Relaxed structures from a DFT study of interstitial Mg at the Frank partial of interstitial type in Si (Fd-3m)

They can include metastable forms and reference structures, such as a clean host or a free molecule. Learned potentials proposed many of the starting structures, and made any amorphous part.

The defect in the dipole's cell (MgSi624), relaxed in r2SCAN:
625
Lattice="20.0514 -20.3168 -0.0005 20.2121 20.3168 -0.0013 0 0 15.3992" pbc="T T T"
Si 25.357 -12.415 0.023
Si 18.646 -9.767 0.017
Si 20.891 -9.033 0.04
Si 14.147 -6.749 0.038
Si 25.568 6.827 0.03
Si 18.805 9.019 0.036
Si 21.052 9.774 0.01
Si 14.337 12.392 0.029
Si 25.368 -10.077 0.063
Si 27.653 -9.56 0.11
Si 27.647 -7.187 0.126
Si 20.907 -6.689 0.083
Si 23.18 -6.027 0.105
Si 16.381 -5.89 0.066
Si 23.217 -3.665 0.143
Si 16.392 -3.513 0.119
Si 11.804 -2.808 0.119
Si 18.67 -2.738 0.132
Si 21.052 2.748 0.123
Si 23.331 3.536 0.108
Si 16.462 3.6 0.139
Si 23.344 5.921 0.055
Si 16.505 5.975 0.099
Si 9.784 6.545 0.135
Si 18.784 6.668 0.074
Si 12.052 7.118 0.123
Si 12.05 9.493 0.11
Si 14.327 10.046 0.063
Si 29.937 -6.713 0.175
Si 29.93 -4.367 0.159
Si 25.502 -3.017 0.155
Si 18.713 -0.366 0.195
Si 20.985 0.375 0.204
Si 14.176 2.886 0.169
Si 9.763 4.152 0.178
Si 25.442 -0.647 0.323
Si 14.181 0.468 0.282
Si 11.918 -0.297 0.426
Si 27.447 0.331 1.017
Si 8.292 -1.334 1.469
Si 6.004 -1.132 1.594
Si 31.451 1.503 1.596
Si 35.772 -1.936 1.731
Si 33.645 -1.099 1.654
Si 5.95 1.128 1.652
Si 33.71 1.168 1.651
Si 3.839 1.953 1.739
Si 37.808 1.984 1.743
Si 22.07 18.355 1.73
Si 19.74 -19.146 1.754
Si 17.562 -15.99 1.835
Si 6.383 -4.753 1.837
Si 8.504 -3.626 1.837
Si 31.199 3.788 1.835
Si 33.334 4.84 1.836
Si 22.122 16.015 1.83
Si 19.92 19.16 1.751
Si 24.119 -16.066 1.87
Si 19.757 -15.205 1.854
Si 26.445 -13.266 1.948
Si 13.101 -13.158 1.862
Si 19.756 -12.875 1.897
Si 15.283 -12.208 1.886
Si 21.991 -12.155 1.921
Si 15.283 -9.855 1.923
Si 10.818 -9.549 1.882
Si 17.51 -9.014 1.947
Si 10.861 -7.175 1.882
Si 33.313 -4.729 1.9
Si 35.608 -4.243 1.871
Si 26.826 3.492 1.888
Si 6.364 4.729 1.9
Si 26.766 6.011 1.909
Si 28.848 7.249 1.865
Si 22.202 9.035 1.937
Si 28.895 9.623 1.877
Si 24.424 9.908 1.912
Si 17.705 12.153 1.92
Si 24.43 12.263 1.88
Si 19.937 12.886 1.893
Si 26.613 13.24 1.858
Si 19.929 15.217 1.852
Si 28.746 -10.467 2.04
Si 22.009 -9.822 1.964
Si 24.286 -9.208 1.992
Si 24.303 -6.849 2.03
Si 17.522 -6.655 1.99
Si 12.985 -6.02 1.968
Si 19.782 -5.892 2.011
Si 12.973 -3.588 2.034
Si 24.525 2.686 1.988
Si 19.898 3.527 2.043
Si 19.929 5.892 2
Si 22.19 6.671 1.974
Si 15.396 6.819 2.022
Si 8.698 7.475 2.046
Si 15.416 9.183 1.988
Si 17.689 9.817 1.958
Si 13.25 13.253 1.952
Si 31.022 -7.578 2.085
Si 26.588 -6.252 2.06
Si 26.609 -3.852 2.1
Si 19.814 -3.53 2.054
Si 22.099 -2.812 2.073
Si 15.236 -2.736 2.051
Si 22.087 -0.435 2.147
Si 17.576 0.42 2.129
Si 17.608 2.795 2.066
Si 10.799 3.147 2.137
Si 13.079 3.787 2.084
Si 13.119 6.191 2.052
Si 10.972 10.38 2.055
Si 28.92 -3.33 2.197
Si 15.311 -0.343 2.179
Si 24.348 0.288 2.178
Si 10.879 0.712 2.427
Si 28.831 -0.909 2.561
Si 8.823 -0.069 3.333
Si 30.839 0.108 3.356
Si 5.022 -1.917 3.54
Si 32.503 -1.575 3.608
Si 2.866 -1.154 3.645
Si 7.152 1.595 3.571
Si 34.677 1.956 3.588
Si 20.753 -18.343 3.684
Si 36.8 -1.142 3.657
Si 2.838 1.157 3.664
Si 36.819 1.172 3.667
Si 18.894 18.356 3.672
Si 20.832 -16.002 3.775
Si 23.05 -15.269 3.798
Si 16.476 -15.217 3.767
Si 23.081 -12.957 3.843
Si 16.441 -12.896 3.807
Si 18.653 -12.097 3.827
Si 11.961 -10.209 3.81
Si 9.71 -6.526 3.797
Si 5.176 -4.204 3.751
Si 9.728 -4.139 3.785
Si 32.247 -3.874 3.832
Si 7.45 3.876 3.821
Si 29.962 4.214 3.782
Si 34.52 4.251 3.751
Si 29.988 6.601 3.789
Si 25.594 6.775 3.831
Si 32.13 7.747 3.788
Si 25.592 9.177 3.823
Si 27.743 10.27 3.8
Si 21.051 12.115 3.819
Si 27.785 12.632 3.786
Si 23.258 12.935 3.796
Si 16.614 12.958 3.842
Si 16.633 15.274 3.798
Si 23.219 15.254 3.76
Si 18.849 16.013 3.772
Si 25.362 -12.408 3.874
Si 25.376 -10.067 3.915
Si 18.656 -9.757 3.869
Si 14.124 -9.152 3.851
Si 20.904 -9.015 3.892
Si 14.139 -6.763 3.891
Si 20.926 -6.666 3.933
Si 16.374 -5.897 3.919
Si 27.934 2.788 3.893
Si 23.363 3.507 3.915
Si 23.358 5.896 3.885
Si 16.505 5.974 3.948
Si 18.783 6.667 3.921
Si 18.804 9.019 3.884
Si 21.05 9.774 3.856
Si 14.328 10.049 3.912
Si 14.338 12.396 3.877
Si 27.662 -9.548 3.963
Si 27.659 -7.17 3.987
Si 29.935 -6.634 4.019
Si 23.206 -5.986 3.957
Si 23.246 -3.61 3.998
Si 16.388 -3.519 3.971
Si 25.533 -2.91 4.032
Si 11.804 -2.809 3.969
Si 18.666 -2.742 3.983
Si 21.066 2.742 3.96
Si 14.175 2.884 4.017
Si 16.461 3.598 3.988
Si 9.764 4.152 4.029
Si 9.785 6.545 3.987
Si 12.054 7.113 3.98
Si 12.053 9.486 3.974
Si 29.962 -4.256 4.093
Si 25.519 -0.489 4.132
Si 18.704 -0.37 4.053
Si 20.973 0.37 4.059
Si 14.181 0.466 4.132
Si 11.918 -0.298 4.276
Si 27.791 0.258 4.337
Si 8.288 -1.334 5.319
Si 5.999 -1.131 5.445
Si 31.365 1.357 5.363
Si 33.724 -1.109 5.526
Si 5.95 1.129 5.501
Si 33.659 1.154 5.467
Si 19.747 -19.146 5.609
Si 35.831 -1.945 5.599
Si 3.84 1.954 5.589
Si 37.818 1.983 5.599
Si 22.064 18.357 5.576
Si 19.913 19.16 5.596
Si 24.122 -16.065 5.719
Si 17.567 -15.991 5.685
Si 19.761 -15.203 5.704
Si 13.087 -13.192 5.708
Si 19.762 -12.872 5.747
Si 15.271 -12.223 5.734
Si 10.812 -9.556 5.733
Si 10.858 -7.18 5.732
Si 6.38 -4.752 5.684
Si 35.621 -4.247 5.726
Si 8.502 -3.626 5.686
Si 31.192 3.668 5.672
Si 6.367 4.732 5.75
Si 33.312 4.797 5.681
Si 28.839 7.24 5.721
Si 28.887 9.617 5.727
Si 24.426 9.901 5.739
Si 24.429 12.259 5.717
Si 19.937 12.886 5.74
Si 26.61 13.242 5.702
Si 19.93 15.218 5.699
Si 22.12 16.018 5.677
Si 26.448 -13.262 5.798
Si 21.996 -12.148 5.771
Si 15.28 -9.866 5.772
Si 22.017 -9.814 5.814
Si 24.293 -9.192 5.841
Si 17.509 -9.015 5.796
Si 17.526 -6.655 5.839
Si 12.982 -6.024 5.818
Si 33.328 -4.735 5.76
Si 26.75 3.599 5.812
Si 19.931 5.89 5.844
Si 26.729 6.05 5.776
Si 22.195 6.662 5.807
Si 22.204 9.029 5.776
Si 15.418 9.183 5.836
Si 17.69 9.816 5.806
Si 17.706 12.153 5.768
Si 13.255 13.252 5.805
Si 28.749 -10.459 5.891
Si 31.014 -7.532 5.928
Si 24.314 -6.829 5.88
Si 26.596 -6.217 5.91
Si 19.789 -5.884 5.861
Si 12.972 -3.59 5.885
Si 19.821 -3.52 5.904
Si 22.11 -2.793 5.926
Si 15.234 -2.737 5.903
Si 24.488 2.743 5.872
Si 17.611 2.795 5.912
Si 19.903 3.526 5.881
Si 13.081 3.781 5.935
Si 13.122 6.182 5.902
Si 15.397 6.819 5.87
Si 8.702 7.48 5.897
Si 10.968 10.41 5.9
Si 26.628 -3.809 5.951
Si 28.906 -3.175 6.022
Si 22.136 -0.416 5.981
Si 15.307 -0.344 6.032
Si 24.406 0.346 6.033
Si 17.571 0.419 5.982
Si 10.799 3.146 5.987
Si 10.88 0.712 6.276
Si 28.814 -0.734 6.365
Si 8.823 -0.068 7.181
Si 30.86 0.084 7.236
Si 5.014 -1.917 7.391
Si 7.151 1.594 7.422
Si 34.638 1.943 7.414
Si 20.762 -18.344 7.534
Si 32.532 -1.583 7.451
Si 2.854 -1.157 7.498
Si 36.829 -1.14 7.524
Si 2.844 1.154 7.515
Si 36.795 1.173 7.505
Si 18.914 18.356 7.534
Si 20.839 -16.002 7.623
Si 23.055 -15.266 7.646
Si 16.472 -15.224 7.614
Si 9.708 -6.523 7.644
Si 5.174 -4.204 7.598
Si 9.727 -4.136 7.634
Si 29.97 4.189 7.616
Si 34.514 4.238 7.596
Si 29.993 6.582 7.633
Si 32.129 7.738 7.634
Si 27.737 10.281 7.645
Si 27.782 12.641 7.631
Si 23.257 12.936 7.637
Si 16.645 15.269 7.649
Si 23.217 15.255 7.604
Si 18.857 16.013 7.623
Si 23.086 -12.953 7.692
Si 16.438 -12.901 7.653
Si 25.366 -12.4 7.723
Si 18.651 -12.097 7.674
Si 11.961 -10.216 7.657
Si 18.657 -9.757 7.717
Si 14.124 -9.155 7.698
Si 20.906 -9.011 7.741
Si 14.141 -6.764 7.739
Si 32.245 -3.872 7.683
Si 7.45 3.875 7.671
Si 23.335 5.919 7.743
Si 25.559 6.821 7.685
Si 18.805 9.019 7.732
Si 25.577 9.21 7.668
Si 21.052 9.77 7.7
Si 21.05 12.113 7.666
Si 14.343 12.391 7.727
Si 16.619 12.954 7.693
Si 25.381 -10.057 7.764
Si 27.667 -9.533 7.81
Si 27.663 -7.149 7.832
Si 20.931 -6.66 7.783
Si 23.211 -5.975 7.808
Si 16.377 -5.896 7.767
Si 16.392 -3.517 7.82
Si 11.803 -2.808 7.819
Si 18.671 -2.739 7.834
Si 21.047 2.75 7.815
Si 27.901 2.845 7.775
Si 23.322 3.536 7.787
Si 16.466 3.599 7.836
Si 16.507 5.975 7.797
Si 9.786 6.544 7.835
Si 18.786 6.666 7.768
Si 12.055 7.112 7.821
Si 12.054 9.485 7.807
Si 14.331 10.046 7.761
Si 29.926 -6.57 7.857
Si 29.936 -4.161 7.919
Si 23.254 -3.597 7.85
Si 25.541 -2.888 7.885
Si 18.721 -0.367 7.895
Si 20.999 0.377 7.898
Si 14.179 2.883 7.868
Si 9.764 4.151 7.877
Si 25.526 -0.462 8.002
Si 14.18 0.466 7.984
Si 11.918 -0.297 8.127
Si 27.777 0.317 8.212
Si 8.288 -1.333 9.167
Si 31.378 1.365 9.22
Si 5.999 -1.132 9.292
Si 33.668 1.152 9.324
Si 33.723 -1.111 9.384
Si 5.951 1.128 9.353
Si 3.84 1.953 9.44
Si 37.812 1.981 9.434
Si 22.063 18.352 9.437
Si 19.743 -19.149 9.451
Si 17.573 -15.993 9.528
Si 19.765 -15.203 9.55
Si 6.379 -4.748 9.532
Si 8.501 -3.624 9.534
Si 35.83 -1.946 9.452
Si 31.194 3.676 9.52
Si 33.316 4.799 9.527
Si 26.608 13.248 9.55
Si 22.124 16.012 9.53
Si 19.911 19.157 9.463
Si 24.12 -16.066 9.569
Si 26.447 -13.265 9.645
Si 13.09 -13.19 9.554
Si 19.763 -12.872 9.593
Si 15.274 -12.221 9.58
Si 21.997 -12.147 9.619
Si 15.282 -9.864 9.619
Si 10.814 -9.549 9.577
Si 17.511 -9.013 9.644
Si 10.859 -7.174 9.577
Si 33.338 -4.74 9.601
Si 35.628 -4.25 9.571
Si 26.701 3.7 9.634
Si 6.365 4.73 9.598
Si 26.707 6.119 9.614
Si 28.84 7.259 9.555
Si 22.197 9.039 9.631
Si 28.888 9.632 9.566
Si 24.413 9.925 9.586
Si 17.707 12.152 9.621
Si 24.423 12.276 9.564
Si 19.94 12.884 9.591
Si 19.932 15.216 9.552
Si 28.748 -10.464 9.734
Si 22.019 -9.812 9.662
Si 24.294 -9.189 9.69
Si 31.017 -7.554 9.734
Si 24.317 -6.824 9.729
Si 17.528 -6.652 9.688
Si 12.984 -6.021 9.665
Si 19.791 -5.88 9.71
Si 12.973 -3.588 9.733
Si 24.471 2.768 9.724
Si 19.898 3.529 9.741
Si 19.924 5.894 9.697
Si 13.122 6.188 9.749
Si 22.183 6.675 9.667
Si 15.399 6.82 9.721
Si 8.7 7.477 9.743
Si 15.418 9.185 9.688
Si 17.692 9.816 9.658
Si 10.97 10.396 9.726
Si 13.257 13.247 9.651
Si 26.597 -6.21 9.76
Si 26.63 -3.795 9.804
Si 19.827 -3.516 9.755
Si 22.118 -2.786 9.78
Si 15.236 -2.736 9.751
Si 22.136 -0.407 9.837
Si 17.584 0.42 9.829
Si 17.609 2.796 9.765
Si 10.8 3.147 9.836
Si 13.082 3.785 9.783
Si 28.898 -3.137 9.894
Si 15.315 -0.343 9.88
Si 24.399 0.367 9.893
Si 10.878 0.713 10.126
Si 28.78 -0.652 10.308
Si 8.823 -0.07 11.031
Si 30.858 0.102 11.096
Si 5.022 -1.919 11.241
Si 32.503 -1.587 11.295
Si 2.865 -1.157 11.348
Si 7.152 1.594 11.272
Si 34.668 1.95 11.254
Si 20.75 -18.345 11.382
Si 36.793 -1.144 11.395
Si 2.837 1.154 11.364
Si 36.813 1.17 11.351
Si 29.971 4.25 11.448
Si 34.537 4.245 11.432
Si 18.888 18.355 11.397
Si 20.832 -16.005 11.473
Si 23.049 -15.271 11.496
Si 16.488 -15.218 11.455
Si 23.079 -12.96 11.541
Si 16.445 -12.896 11.498
Si 18.656 -12.094 11.521
Si 11.963 -10.201 11.503
Si 14.127 -9.149 11.545
Si 7.571 -7.667 11.479
Si 9.71 -6.518 11.491
Si 5.176 -4.206 11.452
Si 9.727 -4.133 11.482
Si 32.255 -3.886 11.52
Si 7.45 3.876 11.52
Si 29.993 6.626 11.473
Si 25.54 6.873 11.526
Si 32.136 7.756 11.477
Si 25.568 9.247 11.512
Si 27.739 10.293 11.489
Si 21.051 12.115 11.52
Si 23.261 12.931 11.497
Si 16.615 12.957 11.545
Si 16.639 15.272 11.503
Si 23.22 15.251 11.461
Si 18.854 16.011 11.476
Si 25.359 -12.411 11.57
Si 25.373 -10.072 11.61
Si 18.66 -9.753 11.564
Si 20.908 -9.009 11.589
Si 14.142 -6.759 11.587
Si 20.935 -6.656 11.631
Si 16.378 -5.894 11.615
Si 27.851 3.009 11.563
Si 23.334 5.928 11.598
Si 16.506 5.976 11.649
Si 18.784 6.668 11.623
Si 18.805 9.019 11.585
Si 21.051 9.774 11.558
Si 14.329 10.05 11.613
Si 14.338 12.397 11.581
Si 27.659 -9.553 11.654
Si 27.655 -7.178 11.672
Si 29.935 -6.655 11.66
Si 23.215 -5.971 11.658
Si 29.968 -4.293 11.68
Si 23.271 -3.586 11.703
Si 16.392 -3.516 11.669
Si 25.564 -2.872 11.745
Si 11.804 -2.806 11.667
Si 18.671 -2.738 11.682
Si 18.724 -0.365 11.749
Si 21.052 2.752 11.673
Si 14.177 2.886 11.718
Si 23.33 3.54 11.655
Si 16.463 3.6 11.688
Si 9.764 4.152 11.727
Si 9.785 6.546 11.683
Si 12.053 7.118 11.67
Si 12.051 9.494 11.654
Si 21.002 0.378 11.758
Si 14.181 0.468 11.83
Si 25.532 -0.419 11.865
Si 11.919 -0.296 11.974
Si 27.706 0.594 12.072
Si 8.292 -1.334 13.019
Si 31.446 1.447 13.009
Si 6.003 -1.133 13.143
Si 5.949 1.127 13.202
Si 33.708 1.159 13.164
Si 19.739 -19.147 13.305
Si 35.765 -1.935 13.327
Si 33.637 -1.101 13.255
Si 3.838 1.953 13.288
Si 37.806 1.982 13.29
Si 31.236 3.751 13.331
Si 22.07 18.352 13.283
Si 19.92 19.159 13.306
Si 24.119 -16.067 13.419
Si 17.562 -15.993 13.383
Si 19.756 -15.208 13.402
Si 13.106 -13.164 13.396
Si 19.753 -12.88 13.444
Si 15.287 -12.209 13.426
Si 10.818 -9.538 13.426
Si 10.86 -7.167 13.427
Si 6.382 -4.753 13.386
Si 35.616 -4.245 13.426
Si 8.503 -3.627 13.386
Si 26.685 3.826 13.446
Si 6.365 4.729 13.448
Si 33.354 4.831 13.356
Si 28.846 7.291 13.404
Si 28.887 9.653 13.415
Si 24.43 12.265 13.427
Si 19.939 12.885 13.443
Si 26.613 13.241 13.406
Si 19.93 15.216 13.404
Si 22.123 16.012 13.382
Si 26.445 -13.265 13.495
Si 21.986 -12.161 13.468
Si 15.287 -9.854 13.467
Si 22.003 -9.831 13.511
Si 24.276 -9.22 13.537
Si 17.514 -9.01 13.492
Si 17.529 -6.65 13.536
Si 12.986 -6.017 13.515
Si 33.323 -4.727 13.461
Si 26.685 6.202 13.456
Si 22.188 6.676 13.526
Si 22.201 9.039 13.486
Si 15.417 9.184 13.538
Si 17.69 9.816 13.509
Si 24.424 9.91 13.458
Si 17.706 12.153 13.471
Si 13.25 13.256 13.509
Si 28.745 -10.465 13.585
Si 31.013 -7.551 13.594
Si 24.292 -6.866 13.575
Si 26.567 -6.265 13.597
Si 19.79 -5.882 13.558
Si 26.645 -3.884 13.625
Si 12.973 -3.586 13.582
Si 19.824 -3.517 13.602
Si 28.961 -3.428 13.615
Si 22.113 -2.792 13.627
Si 15.236 -2.734 13.6
Si 17.608 2.797 13.616
Si 24.496 2.776 13.593
Si 19.897 3.529 13.594
Si 13.08 3.787 13.633
Si 19.928 5.894 13.551
Si 13.12 6.19 13.599
Si 15.397 6.82 13.571
Si 8.699 7.476 13.594
Si 10.967 10.398 13.584
Si 22.143 -0.409 13.698
Si 15.311 -0.341 13.728
Si 17.576 0.421 13.676
Si 10.799 3.148 13.686
Si 24.415 0.352 13.774
Si 10.88 0.713 13.975
Si 28.549 0.95 14.429
Si 8.824 -0.068 14.881
Si 30.847 0.452 14.989
Si 5.024 -1.92 15.091
Si 7.151 1.594 15.121
Si 34.649 1.959 15.123
Si 20.753 -18.345 15.233
Mg 29.03 -1.527 15.24
Si 32.342 -1.526 15.152
Si 2.867 -1.156 15.196
Si 36.811 -1.136 15.225
Si 2.839 1.155 15.213
Si 36.8 1.179 15.208
Si 28.054 3.167 15.237
Si 18.9 18.356 15.234
Si 20.831 -16.004 15.324
Si 23.048 -15.272 15.347
Si 16.47 -15.222 15.313
Si 9.711 -6.524 15.346
Si 5.177 -4.207 15.302
Si 9.729 -4.137 15.335
Si 34.51 4.252 15.295
Si 30.088 4.386 15.274
Si 30.044 6.718 15.32
Si 32.176 7.803 15.327
Si 27.786 12.638 15.336
Si 23.261 12.931 15.35
Si 23.221 15.251 15.312
Si 18.85 16.013 15.325
Si 23.077 -12.961 15.391
Si 16.434 -12.9 15.353
Si 18.646 -12.105 15.374
Si 11.98 -10.17 15.354
Si 14.139 -9.132 15.396
Si 32.206 -3.866 15.378
Si 7.449 3.876 15.37
Si 25.581 9.211 15.391
Si 27.743 10.278 15.354
Si 21.052 12.115 15.371
Si 16.614 12.957 15.394
Si 16.635 15.273 15.352
